Relaxed surfaces of Sr2MnFe3As4 (P42/mcm)

Miller indices refer to the conventional cell with roughly a = 5.6 Å, c = 12.9 Å. A slab's termination, or an adsorbate's site, needn't be the most stable one. Unless it was free, the lattice is the bulk crystal's, which may come from another functional.

A (001) slab (8 As, 6 Fe, 2 Mn and 4 Sr atoms), relaxed in r2SCAN:
20
Lattice="5.5305 0 0 0 5.7273 0 0 0 28.3008" pbc="T T F"
Sr 4.158 1.425 8.291
As 1.405 1.483 9.436
As 4.115 4.281 9.472
Fe 2.768 2.859 10.931
Fe 5.517 2.868 10.935
Mn 0.114 5.69 10.931
Fe 2.718 5.684 10.936
As 4.129 1.406 12.351
As 1.415 4.213 12.427
Sr 1.383 1.432 14.146
Sr 4.147 4.296 14.156
As 4.116 1.514 15.874
As 1.401 4.322 15.95
Fe 2.813 0.043 17.366
Mn 5.417 0.038 17.37
Fe 0.013 2.86 17.366
Fe 2.762 2.868 17.37
As 1.416 1.446 18.83
As 4.125 4.244 18.865
Sr 1.372 4.302 20.011

A (001) slab (8 As, 6 Fe, 2 Mn and 4 Sr atoms), relaxed in r2SCAN with the first 8 atoms held:
20
Lattice="5.5305 0 0 0 5.7273 0 0 0 26.5361" pbc="T T F"
Sr 4.147 1.439 12.386
Sr 1.384 4.288 12.386
As 1.407 1.466 14.15
As 4.123 4.261 14.15
Mn 0 0 15.611
Fe 2.765 0 15.611
Fe 0 2.864 15.611
Fe 2.765 2.864 15.611
As 4.06 1.493 7.858
As 1.471 4.234 7.858
Mn 0 0 9.178
Fe 2.765 0 9.179
Fe 0 2.864 9.249
Fe 2.765 2.864 9.284
As 1.405 1.423 10.687
As 4.126 4.305 10.687
As 4.136 1.448 17.136
As 1.394 4.279 17.136
Sr 1.388 1.435 18.384
Sr 4.143 4.293 18.384

A (113) slab (32 As, 24 Fe, 8 Mn and 16 Sr atoms), relaxed in r2SCAN:
80
Lattice="7.9617 0 0 -3.5635 17.575 0 0 0 25.6211" pbc="T T F"
Mn 0.011 7.04 7.785
As 3.902 4.639 8.034
Fe -1.738 15.791 8.006
Fe 2.2 15.817 7.957
As -0.11 4.576 8.128
Fe 3.994 7.044 8.114
As -1.833 13.372 8.153
As 2.066 13.401 8.175
As 4.232 17.028 8.395
Sr 1.853 2.142 8.542
Sr 5.833 2.141 8.549
As 5.992 8.276 8.513
As 0.251 17.035 8.463
As 2.008 8.267 8.559
Sr 0.061 10.909 8.629
Sr 4.039 10.911 8.606
Fe 1.881 5.749 9.077
Fe 5.898 5.772 9.123
Mn 4.123 14.542 9.186
Fe 0.092 14.561 9.15
Mn 3.824 4.448 10.542
Fe -0.131 4.399 10.577
Fe -1.97 13.238 10.622
Fe 2.044 13.197 10.628
As -0.181 1.988 11.017
As 3.797 1.97 11.096
As 2.033 10.771 11.123
As -2.026 10.801 11.152
Sr -0.092 8.109 11.329
Sr 3.904 8.101 11.315
Sr -1.84 16.917 11.319
Sr 2.135 16.884 11.289
As 1.8 5.469 11.591
As 5.874 5.458 11.598
As 0.038 14.28 11.593
As 4.002 14.243 11.68
Fe 1.797 3.052 12.049
Fe 5.797 3.048 12.075
Fe 3.968 11.855 12.122
Mn 0.033 11.829 12.153
Mn -0.312 1.705 13.468
Fe 3.715 1.679 13.5
Fe 1.886 10.487 13.547
Fe -2.075 10.483 13.572
As 0.117 16.867 13.941
As 1.809 8.076 14.023
As 5.883 8.065 14.03
As 4.081 16.829 14.029
Sr -0.186 5.426 14.292
Sr 3.779 5.433 14.306
Sr -2.002 14.192 14.302
Sr 1.984 14.226 14.331
As 1.748 2.734 14.469
As 5.65 2.763 14.499
As 3.887 11.564 14.526
As -0.097 11.546 14.604
Fe 1.691 0.296 14.999
Fe 5.639 0.337 14.993
Fe -0.148 9.136 15.045
Mn 3.859 9.086 15.079
Mn -0.003 16.568 16.435
Fe 1.786 7.762 16.499
Fe 5.803 7.785 16.545
Fe 4.028 16.548 16.472
Sr -0.339 2.625 16.992
Sr 3.644 2.624 17.016
As 1.691 5.259 17.109
As 5.675 5.268 17.063
Sr -2.131 11.392 17.079
Sr 1.851 11.393 17.073
As -0.112 14.082 17.227
As 3.869 14.075 17.159
As 5.617 0.133 17.446
As 1.555 0.163 17.469
Fe 3.688 6.49 17.508
As -0.168 8.959 17.493
As 3.782 8.896 17.587
Fe -2.104 15.318 17.615
Fe 1.92 15.292 17.664
Mn -0.289 6.495 17.837
